Relaxed point defects in Mg2Te3K2 (Cmme)

Each is one defect in a periodic cell, named by the atoms that it adds and removes. Nearby atoms may have rearranged, and its site needn't be the most stable one. Unless it was free, the lattice is the bulk crystal's, which may come from another functional.

Li in place of one Mg atom (K16LiMg15Te24, charge +1), loosely relaxed in r2SCAN:
56
Lattice="0 -6.9253 7.0222 0 6.9253 7.0222 -21.6978 0 0" pbc="T T T"
Li -20.35 -0.646 0.794
K -4.143 1.706 1.86
K -14.735 -1.758 1.979
K -6.846 -1.741 2.004
K -17.749 1.6 1.985
K -14.796 1.75 4.796
K -4.05 -1.694 4.965
K -6.793 1.728 4.971
K -17.694 -1.728 5.208
Te -10.717 1.733 5.275
Te -10.791 -5.197 5.438
Te -3.192 -5.211 5.41
Te -14.095 -1.766 5.449
Te -3.186 1.713 5.416
Te -18.532 1.791 5.443
Te -7.571 -1.741 5.497
Te -14.112 5.236 5.451
Te -7.566 5.199 5.498
Te -21.651 -1.615 5.587
Te -21.634 5.088 5.61
Te -19.896 -5.251 6.297
Mg -12.361 -0.041 6.777
Mg -12.367 3.506 6.777
Mg -1.711 -3.439 6.896
Mg -12.45 -3.461 6.99
Mg -9.188 -3.451 7.005
Mg -9.171 0.011 6.955
Mg -9.17 3.448 6.956
Mg -1.635 3.421 7.018
Mg -9.188 6.906 7.005
Mg -1.662 0.046 7.061
Mg -20.062 0.202 7.112
Mg -20.046 3.411 7.209
Mg -20.287 -2.873 7.656
Te -13.9 1.725 8.247
Te -14.212 -5.192 8.303
Te -7.628 -5.196 8.516
Te -3.243 -1.767 8.494
Te -10.84 -1.706 8.517
Te -7.609 1.727 8.497
Te -10.842 5.163 8.516
Te -3.244 5.208 8.493
Te -21.685 -5.191 8.56
K -17.2 1.766 8.596
Te -0.073 1.733 8.718
Te -18.332 -1.451 8.755
Te -18.304 4.953 8.807
K -4.089 1.74 8.938
K -14.719 -1.721 9.016
K -6.849 -1.729 9.031
K -14.19 1.738 11.591
K -4.028 -1.788 11.989
K -6.837 1.724 11.997
K -17.794 -1.593 12.316
Mg -1.663 -0.07 13.91
Mg -12.455 -0.003 14.014

Li in place of one Mg atom (K32LiMg31Te48, charge -1), relaxed in r2SCAN:
112
Lattice="0 0 -14.0445 0 13.8506 -7.0222 21.6978 0 0" pbc="T T T"
Te 18.469 12.123 -19.567
Te 3.307 12.069 -19.518
Te 10.855 12.118 -19.493
K 6.784 12.117 -19.084
K 14.896 12.125 -19.07
K 4.02 5.167 -16.063
K 17.699 5.178 -16.062
K 6.809 8.66 -16.05
K 14.88 8.655 -16.052
K 4.003 12.107 -16.093
K 17.699 12.12 -16.08
Te 7.633 5.202 -15.555
Te 14.086 5.194 -15.553
Te 21.682 5.205 -15.637
Te 10.853 8.663 -15.614
Te 18.451 8.661 -15.552
Te 14.09 12.121 -15.55
Te 21.69 12.119 -15.623
Te 3.238 8.64 -15.54
Te 7.62 12.118 -15.545
Mg 1.631 3.387 -14.111
Mg 1.623 6.896 -14.052
Mg 20.07 6.918 -14.061
Mg 1.626 10.377 -14.058
Mg 9.22 3.458 -14.042
Mg 12.478 3.459 -14.045
Mg 20.093 3.46 -14.022
Mg 9.223 6.926 -14.04
Mg 12.477 6.924 -14.045
Mg 9.219 10.388 -14.037
Mg 12.479 10.39 -14.043
Mg 20.073 10.384 -14.05
Mg 1.629 13.849 -14.049
Te 3.218 5.174 -12.554
Te 18.433 5.215 -12.553
Te 3.235 12.108 -12.561
Te 18.453 12.115 -12.554
Te 7.618 1.732 -12.537
Te 14.094 1.731 -12.541
Te 21.69 1.778 -12.479
Te 10.858 5.192 -12.47
Te 21.689 8.649 -12.482
Te 7.61 8.655 -12.536
Te 14.087 8.656 -12.538
Te 10.857 12.118 -12.467
K 3.883 1.637 -12.078
K 6.79 5.174 -12.055
K 17.755 1.719 -12.035
K 14.881 5.191 -12.043
K 3.984 8.645 -12.012
K 17.699 8.653 -12.019
K 6.802 12.12 -12.022
K 14.882 12.119 -12.03
K 3.983 5.205 -9.06
K 6.802 1.731 -9.045
K 14.881 1.731 -9.037
K 17.699 5.196 -9.049
K 6.788 8.677 -9.011
K 14.88 8.66 -9.024
K 17.756 12.13 -9.033
K 3.871 12.212 -9.001
Te 10.857 1.733 -8.599
Te 21.688 5.201 -8.589
Te 10.858 8.659 -8.597
Te 21.688 12.072 -8.588
Te 3.234 1.739 -8.514
Te 18.451 1.734 -8.515
Te 7.61 5.196 -8.531
Te 14.087 5.194 -8.529
Te 18.432 8.634 -8.514
Te 3.216 8.675 -8.519
Te 7.616 12.119 -8.53
Te 14.094 12.12 -8.526
Mg 9.223 0 -7.023
Mg 12.478 0 -7.022
Mg 20.073 -0.001 -7.025
Mg 1.626 3.471 -7.016
Mg 9.219 3.463 -7.03
Mg 12.479 3.461 -7.023
Mg 20.073 3.464 -7.021
Mg 9.223 6.925 -7.028
Mg 12.476 6.926 -7.022
Mg 20.07 6.93 -7.008
Mg 1.622 6.952 -7.018
Mg 9.219 10.392 -7.026
Mg 12.478 10.391 -7.022
Mg 20.092 10.389 -7.045
Mg 1.63 10.462 -6.958
Te 7.621 1.732 -5.522
Te 14.09 1.73 -5.516
Te 21.693 1.727 -5.451
Te 3.236 5.208 -5.531
Te 10.853 5.188 -5.453
Te 18.451 5.187 -5.517
Te 7.633 8.648 -5.512
Te 14.085 8.656 -5.514
Te 21.682 8.644 -5.432
K 4.005 1.742 -4.983
K 17.7 1.728 -4.988
K 6.809 5.191 -5.017
K 14.88 5.196 -5.015
K 4.021 8.682 -5.01
K 17.698 8.671 -5.006
K 6.783 1.732 -1.984
K 14.897 1.725 -1.996
Te 10.856 1.733 -1.574
Te 3.306 1.781 -1.555
Te 18.47 1.725 -1.501
Li 1.655 0.002 -0.001
Mg 9.215 0 -0.001
Mg 12.477 0 0
Mg 20.2 -0.001 0
